Relaxed surfaces of YIn3 (Pm-3m)

Miller indices refer to the conventional cell with roughly a = 4.6 Å. A slab's termination, or an adsorbate's site, needn't be the most stable one. Unless it was free, the lattice is the bulk crystal's, which may come from another functional.

A (111) slab (18 In and 6 Y atoms), relaxed in r2SCAN:
24
Lattice="6.5248 0 0 3.2624 5.6507 0 0 0 28.6188" pbc="T T F"
In 1.604 0.926 7.434
In 4.921 0.926 7.434
In 3.262 3.798 7.434
Y 6.525 3.767 7.769
In 6.525 1.838 10.255
In 4.854 4.732 10.255
In 8.195 4.732 10.255
Y 3.262 1.884 10.365
Y 0 0 12.966
In 4.901 2.83 12.97
In 8.148 2.83 12.97
In 6.525 5.642 12.97
In 1.623 0.937 15.649
In 4.901 0.937 15.649
In 3.262 3.776 15.649
Y 6.525 3.767 15.653
Y 3.262 1.884 18.254
In 6.525 1.929 18.364
In 4.933 4.686 18.364
In 8.117 4.686 18.364
Y 0 0 20.85
In 4.921 2.841 21.185
In 8.129 2.841 21.185
In 6.525 5.62 21.185

A (110) slab (30 In and 10 Y atoms), relaxed in r2SCAN:
40
Lattice="6.5248 0 0 0 9.2275 0 0 0 31.6121" pbc="T T F"
In 1.668 6.921 7.795
In 4.856 6.921 7.795
In 3.262 0.042 8.984
In 3.262 4.572 8.984
Y 0 4.678 9.426
Y 0 9.163 9.426
In 1.68 2.307 10.704
In 4.845 2.307 10.704
In 1.735 6.921 10.929
In 4.79 6.921 10.929
In 0 0.042 12.549
Y 3.262 0.05 12.545
In 0 4.572 12.549
Y 3.262 4.564 12.545
In 1.639 2.307 14.176
In 4.885 2.307 14.176
In 1.637 6.921 14.178
In 4.888 6.921 14.178
Y 0 0 15.806
In 3.262 0 15.806
Y 0 4.614 15.806
In 3.262 4.614 15.806
In 1.637 2.307 17.435
In 4.888 2.307 17.435
In 1.639 6.921 17.436
In 4.885 6.921 17.436
In 0 4.656 19.063
Y 3.262 4.663 19.067
In 0 9.185 19.063
Y 3.262 9.178 19.067
In 1.735 2.307 20.683
In 4.79 2.307 20.683
In 1.68 6.921 20.908
In 4.845 6.921 20.908
Y 0 0.065 22.186
Y 0 4.549 22.186
In 3.262 4.656 22.628
In 3.262 9.185 22.628
In 1.668 2.307 23.817
In 4.856 2.307 23.817

A (211) slab (42 In and 14 Y atoms), relaxed in r2SCAN:
56
Lattice="6.5248 0 0 0 15.9826 0 0 0 28.4849" pbc="T T F"
In 1.561 0.075 7.834
In 4.964 0.075 7.834
In 3.262 2.756 8.365
In 3.262 10.854 8.567
Y 0 2.696 8.755
Y 0 10.664 8.77
In 1.687 5.379 9.319
In 4.837 5.379 9.319
In 1.61 13.351 9.344
In 4.915 13.351 9.344
In 0 7.879 10.221
Y 3.262 8.043 10.386
In 0 15.978 10.615
Y 3.262 15.954 10.594
In 1.688 2.713 11.395
In 4.837 2.713 11.395
In 1.649 10.662 11.419
In 4.876 10.662 11.419
In 3.262 5.361 12.247
In 3.262 13.272 12.31
Y 0 5.314 12.355
Y 0 13.306 12.418
In 1.619 8.003 13.214
In 4.906 8.003 13.214
In 1.651 15.954 13.375
In 4.874 15.954 13.375
In 0 2.664 14.242
Y 3.262 2.664 14.242
In 0 10.655 14.242
Y 3.262 10.655 14.242
In 1.651 5.356 15.109
In 4.874 5.356 15.109
In 1.619 13.307 15.27
In 4.906 13.307 15.27
Y 0 0.014 16.13
Y 0 8.004 16.067
In 3.262 8.038 16.175
In 3.262 15.949 16.238
In 1.688 2.615 17.089
In 4.837 2.615 17.089
In 1.649 10.648 17.066
In 4.876 10.648 17.066
In 0 5.332 17.87
Y 3.262 5.356 17.891
Y 3.262 13.267 18.099
In 0 13.431 18.264
In 1.61 7.959 19.141
In 4.915 7.959 19.141
In 1.687 15.931 19.166
In 4.837 15.931 19.166
Y 0 2.632 19.73
Y 0 10.646 19.715
In 3.262 10.456 19.918
In 3.262 2.572 20.12
In 1.561 5.252 20.651
In 4.964 5.252 20.651

A (221) slab (42 In and 14 Y atoms), relaxed in r2SCAN:
56
Lattice="6.5248 0 0 0 19.5745 0 0 0 26.0655" pbc="T T F"
In 1.596 1.41 7.735
In 4.929 1.41 7.735
In 0 18.378 8.242
In 3.262 8.593 8.273
Y 0 8.658 8.55
Y 3.262 18.423 8.575
In 1.646 15.655 9.009
In 4.879 15.655 9.009
In 1.632 5.97 9.076
In 4.893 5.97 9.076
In 0 3.355 9.461
In 3.262 13.063 9.72
Y 3.262 3.227 9.984
Y 0 13.063 10.041
In 1.691 10.377 10.568
In 4.834 10.377 10.568
In 1.573 0.526 10.742
In 4.952 0.526 10.742
In 0 7.633 11.501
In 3.262 17.41 11.533
Y 3.262 7.637 11.556
Y 0 17.39 11.55
In 1.609 4.91 12.172
In 4.916 4.91 12.172
In 1.661 14.677 12.224
In 4.864 14.677 12.224
Y 0 2.175 13.033
In 3.262 2.175 13.033
In 0 11.962 13.033
Y 3.262 11.962 13.033
In 1.661 9.248 13.842
In 4.864 9.248 13.842
In 1.609 19.015 13.893
In 4.916 19.015 13.893
Y 0 6.535 14.515
In 3.262 6.515 14.533
Y 3.262 16.288 14.509
In 0 16.291 14.564
In 1.573 3.824 15.324
In 4.952 3.824 15.324
In 1.691 13.548 15.498
In 4.834 13.548 15.498
Y 0 10.861 16.024
Y 3.262 1.123 16.082
In 3.262 10.862 16.345
In 0 0.995 16.604
In 1.632 17.955 16.989
In 4.893 17.955 16.989
In 1.646 8.269 17.057
In 4.879 8.269 17.057
Y 3.262 5.501 17.49
Y 0 15.266 17.516
In 0 5.546 17.823
In 3.262 15.331 17.792
In 1.596 2.94 18.331
In 4.929 2.94 18.331
